Relaxed crystal structures

LiBiF6 (R-3), relaxed in r2SCAN+rVV10:
{"group": "R-3", "cell": {"a": 4.994, "c": 13.952}, "sites": [["Li", "3a", 0, 0, 0], ["Bi", "3b", 0, 0, 0.5], ["F", "18f", 0.0157, 0.3311, 0.0834]]}
